Relaxed structures: R-3m CdCN2(01-12) on R-3m GeSb2Te4(0001)

4 cells of CdCN2(01-12) on 5 of GeSb2Te4(0001), with [2-1-10] along [10-10]; the film is strained by +4.4% and +1.0% in the plane and −2.0% along its normal. The learned potential PET-MAD placed the film on the substrate, for up to three pairs of terminations. DFT then relaxed up to 6 Å on each side of the interface, with the rest of the substrate held and the rest of the film rigid, and the same atoms of each slab alone.

The interface (28 C, 28 Cd, 10 Ge, 56 N, 20 Sb and 40 Te atoms), relaxed in r2SCAN+rVV10:
182
Lattice="0 7.3783 0 -10.6496 -3.6891 0 0 0 57.6" pbc="T T F"
Te -10.648 -1.229 6.686
Te -6.388 -1.229 6.686
Te -8.518 2.46 6.686
Te -4.258 2.46 6.686
Te -2.128 6.149 6.686
Sb -8.514 -2.457 8.385
Sb -10.644 1.232 8.385
Sb -6.384 1.232 8.385
Sb -2.124 1.232 8.385
Sb -4.254 4.921 8.385
Te -10.648 -3.687 10.395
Te -8.518 0.002 10.395
Te -4.259 0.002 10.395
Te -6.389 3.692 10.395
Te -2.129 3.692 10.395
Ge -6.39 -1.23 12.052
Ge -8.52 2.459 12.052
Ge -4.26 2.459 12.052
Ge 0 2.459 12.052
Ge -2.13 6.149 12.052
Te -8.52 -2.459 13.74
Te -6.39 1.23 13.74
Te -2.13 1.23 13.74
Te -4.26 4.919 13.74
Te 0 4.919 13.74
Sb -8.52 0 15.749
Sb -4.26 0 15.749
Sb 0 0 15.749
Sb -6.39 3.689 15.749
Sb -2.13 3.689 15.749
Te -6.39 -1.23 17.449
Te -8.52 2.459 17.449
Te -4.26 2.459 17.449
Te 0 2.459 17.449
Te -2.13 6.149 17.449
Te -8.52 -2.459 20.404
Te -6.39 1.23 20.404
Te -2.13 1.23 20.404
Te -4.26 4.919 20.404
Te 0 4.919 20.404
Sb -8.52 0 22.104
Sb -4.26 0 22.104
Sb 0 0 22.104
Sb -6.39 3.689 22.104
Sb -2.13 3.689 22.104
Te -6.39 -1.23 24.113
Te -8.52 2.459 24.113
Te -4.26 2.459 24.113
Te 0 2.459 24.113
Te -2.13 6.149 24.113
Ge -8.52 -2.459 25.802
Ge -6.39 1.23 25.802
Ge -2.13 1.23 25.802
Ge -4.26 4.919 25.802
Ge 0 4.919 25.802
Te -8.521 0.007 27.444
Te -4.255 0.005 27.472
Te -6.394 3.69 27.49
Te -2.135 3.693 27.47
Te -0.002 7.373 27.501
Sb -6.402 -1.209 29.475
Sb -8.513 2.504 29.505
Sb -4.27 2.466 29.514
Sb -0.006 2.461 29.473
Sb -2.133 6.204 29.48
Te -8.524 -2.446 31.169
Te -6.367 1.237 31.224
Te -2.097 1.25 31.19
Te -4.312 4.936 31.157
Te -0.018 4.939 31.168
N -8.819 -0.608 33.946
N -3.496 -0.575 33.946
N -3.489 3.056 33.949
N -8.822 3.082 33.973
C -7.633 -0.615 34.233
C -2.31 -0.58 34.23
Cd -10.24 1.237 34.248
Cd -4.925 1.24 34.245
C -7.634 3.09 34.244
C -2.304 3.06 34.233
Cd -10.239 -2.451 34.275
Cd -4.91 4.926 34.256
N -6.425 -0.622 34.525
N -6.422 3.098 34.523
N -1.094 3.066 34.522
N -1.101 6.791 34.52
N -10.077 -2.447 36.579
N -10.082 1.241 36.556
N -4.759 1.241 36.559
N -4.747 4.931 36.558
Cd -6.24 -0.609 36.903
C -8.916 1.238 36.944
C -3.593 1.238 36.946
Cd -6.238 3.08 36.903
Cd -0.917 3.08 36.903
C -3.582 4.928 36.946
Cd -0.917 6.769 36.902
C -8.909 -2.451 36.958
N -7.737 -2.456 37.333
N -7.747 1.234 37.329
N -2.424 1.234 37.33
N -2.413 4.923 37.331
N -5.952 -0.556 39.186
N -5.952 3.133 39.186
N -0.627 3.133 39.186
N -0.627 6.822 39.186
Cd -7.49 -2.495 39.662
C -10.146 -0.645 39.661
C -4.821 -0.645 39.661
Cd -7.49 1.194 39.662
Cd -2.165 1.194 39.662
C -10.146 3.044 39.661
C -4.821 3.044 39.661
Cd -2.165 4.883 39.662
N -9.014 -0.73 40.136
N -3.689 -0.73 40.136
N -9.014 2.959 40.136
N -3.689 2.959 40.136
N -7.148 -2.401 41.951
N -7.148 1.289 41.951
N -1.823 1.289 41.951
N -1.823 4.978 41.951
Cd -8.685 -0.651 42.427
Cd -3.36 -0.651 42.427
C -6.017 1.2 42.426
C -0.692 1.2 42.426
Cd -8.685 3.038 42.427
Cd -3.36 3.038 42.427
C -6.017 4.889 42.426
C -0.692 4.889 42.426
N -10.209 -2.575 42.901
N -10.209 1.114 42.901
N -4.885 1.114 42.901
N -4.885 4.803 42.901
N -8.343 -0.556 44.716
N -3.018 -0.556 44.716
N -8.343 3.133 44.716
N -3.018 3.133 44.716
Cd -9.88 -2.495 45.192
C -7.212 -0.645 45.191
C -1.887 -0.645 45.191
Cd -9.88 1.194 45.192
Cd -4.556 1.194 45.192
C -7.212 3.044 45.191
C -1.887 3.044 45.191
Cd -4.556 4.883 45.192
N -6.08 -0.73 45.666
N -6.08 2.959 45.666
N -0.755 2.959 45.666
N -0.755 6.648 45.666
N -9.617 -2.527 47.519
N -9.617 1.162 47.519
N -4.292 1.162 47.519
N -4.292 4.851 47.519
C -8.443 -2.531 47.885
C -8.443 1.158 47.885
C -3.118 1.158 47.885
C -3.118 4.847 47.885
Cd -5.781 -0.685 47.973
Cd -5.781 3.004 47.973
Cd -0.456 3.004 47.973
Cd -0.456 6.693 47.973
N -7.274 1.154 48.254
N -1.949 1.154 48.254
N -7.274 4.843 48.254
N -1.949 4.843 48.254
N -5.633 -0.689 50.375
N -5.633 3 50.375
N -0.308 3 50.375
N -0.308 6.689 50.375
Cd -7.161 1.155 50.582
Cd -1.837 1.155 50.582
Cd -7.161 4.844 50.582
Cd -1.837 4.844 50.582
C -9.745 -0.688 50.661
C -4.421 -0.688 50.661
C -9.745 3.001 50.661
C -4.421 3.001 50.661
N -8.555 -0.686 50.916
N -3.23 -0.686 50.916
N -8.555 3.003 50.916
N -3.23 3.003 50.916

The strained slab of R-3m CdCN2(01-12) alone (28 C, 28 Cd and 56 N atoms), relaxed in r2SCAN+rVV10:
112
Lattice="0 7.3783 0 -10.6496 -3.6891 0 0 0 30.24" pbc="T T F"
N -8.8 -0.606 6.623
N -3.475 -0.606 6.623
N -8.8 3.083 6.623
N -3.475 3.083 6.623
C -7.611 -0.606 6.894
C -2.286 -0.606 6.894
C -7.611 3.083 6.894
C -2.286 3.083 6.894
Cd -10.191 -2.451 6.975
Cd -10.191 1.238 6.975
Cd -4.866 1.238 6.975
Cd -4.866 4.928 6.975
N -6.4 -0.606 7.19
N -6.4 3.083 7.19
N -1.075 3.083 7.19
N -1.075 6.772 7.19
N -10.075 -2.446 9.278
N -10.075 1.243 9.278
N -4.75 1.243 9.278
N -4.75 4.932 9.278
Cd -6.242 -0.608 9.585
Cd -6.242 3.082 9.585
Cd -0.918 3.082 9.585
Cd -0.918 6.771 9.585
C -8.905 -2.449 9.653
C -8.905 1.24 9.653
C -3.581 1.24 9.653
C -3.581 4.929 9.653
N -7.733 -2.454 10.025
N -7.733 1.235 10.025
N -2.408 1.235 10.025
N -2.408 4.924 10.025
N -5.95 -0.554 11.879
N -5.95 3.135 11.879
N -0.625 3.135 11.879
N -0.625 6.824 11.879
Cd -7.487 -2.493 12.355
C -10.144 -0.643 12.354
C -4.819 -0.643 12.354
Cd -7.487 1.196 12.355
Cd -2.162 1.196 12.355
C -10.144 3.046 12.354
C -4.819 3.046 12.354
Cd -2.162 4.885 12.355
N -9.012 -0.728 12.829
N -3.687 -0.728 12.829
N -9.012 2.961 12.829
N -3.687 2.961 12.829
N -7.145 -2.398 14.644
N -7.145 1.291 14.644
N -1.82 1.291 14.644
N -1.82 4.98 14.644
Cd -8.682 -0.649 15.12
Cd -3.358 -0.649 15.12
C -6.014 1.202 15.119
C -0.689 1.202 15.119
Cd -8.682 3.04 15.12
Cd -3.358 3.04 15.12
C -6.014 4.891 15.119
C -0.689 4.891 15.119
N -10.207 -2.573 15.594
N -10.207 1.116 15.594
N -4.882 1.116 15.594
N -4.882 4.805 15.594
N -8.34 -0.554 17.409
N -3.016 -0.554 17.409
N -8.34 3.135 17.409
N -3.016 3.135 17.409
Cd -9.878 -2.493 17.885
C -7.209 -0.643 17.884
C -1.885 -0.643 17.884
Cd -9.878 1.196 17.885
Cd -4.553 1.196 17.885
C -7.209 3.046 17.884
C -1.885 3.046 17.884
Cd -4.553 4.885 17.885
N -6.077 -0.728 18.359
N -6.077 2.961 18.359
N -0.753 2.961 18.359
N -0.753 6.65 18.359
N -9.614 -2.525 20.212
N -9.614 1.164 20.212
N -4.29 1.164 20.212
N -4.29 4.853 20.212
C -8.44 -2.529 20.578
C -8.44 1.16 20.578
C -3.116 1.16 20.578
C -3.116 4.849 20.578
Cd -5.778 -0.683 20.666
Cd -5.778 3.006 20.666
Cd -0.453 3.006 20.666
Cd -0.453 6.696 20.666
N -7.271 1.156 20.947
N -1.946 1.156 20.947
N -7.271 4.845 20.947
N -1.946 4.845 20.947
N -5.631 -0.687 23.068
N -5.631 3.002 23.068
N -0.306 3.002 23.068
N -0.306 6.691 23.068
Cd -7.159 1.157 23.275
Cd -1.834 1.157 23.275
Cd -7.159 4.846 23.275
Cd -1.834 4.846 23.275
C -9.743 -0.686 23.354
C -4.418 -0.686 23.354
C -9.743 3.003 23.354
C -4.418 3.003 23.354
N -8.553 -0.684 23.609
N -3.228 -0.684 23.609
N -8.553 3.005 23.609
N -3.228 3.005 23.609
